Hf2CS2 (I4/mmm)

The formula and the starting structure were drawn at random, so another structure may well be more stable.

VASP relaxed the cell in PBE+D3(BJ), with PBE PAW potentials (C, S, Hf_pv), a 520 eV cutoff, Gaussian smearing of 0.1 eV.

Computing times, on virtual CPUs of a shared Intel Xeon (Granite Rapids) server
Method | k-points | One run
PBE+D3(BJ) (VASP) | 9×9×9 | not given
r2SCAN (our DFT code) | 9×9×9 | 70 s on 1 CPU
HSE06 (our DFT code) | 5×5×5 | 34 s on 4 CPUs
One run is the wall time to compute the 5-atom cell from scratch, at fixed geometry with those k-points, plus any analysis of its bands, orbitals and charges, which differs between methods.

A machine-learned potential finds that this structure, once disturbed, distorts and gains at least 164 meV per atom. The density of states is a broadened average over interpolated bands, and can be 20% or more from the value at the Fermi level itself. The orbitals' densities at the program's own Fermi level add up to more than the PBE+D3(BJ) density of states. Two such values in three are over 10% too low, and some by half. The formation energy's elemental references include diamond-cubic C and the S8 molecule.

The crystal is tetragonal (I4/mmm). Its primitive cell in extended XYZ format, in Å:
5
Lattice="0 -4.3298 0 -4.3298 0 0 2.1649 -2.1649 -5.2532" pbc="T T T"
C -2.165 -2.165 0
S 0 -4.33 -1.57
S -2.165 -2.165 -3.683
Hf 0 -2.165 0
Hf -2.165 0 0

Property | PBE+D3(BJ)
Formation energy (eV/atom) | −0.911
Volume per atom (Å³) | 19.70
Density of states at E_F (states/eV per atom) | 0.08

It has no band gap in PBE+D3(BJ), and the states at the Fermi level are mainly C p and Hf d.

At 0 K, PBE+D3(BJ) in our DFT code finds no imaginary vibration at the zone centre.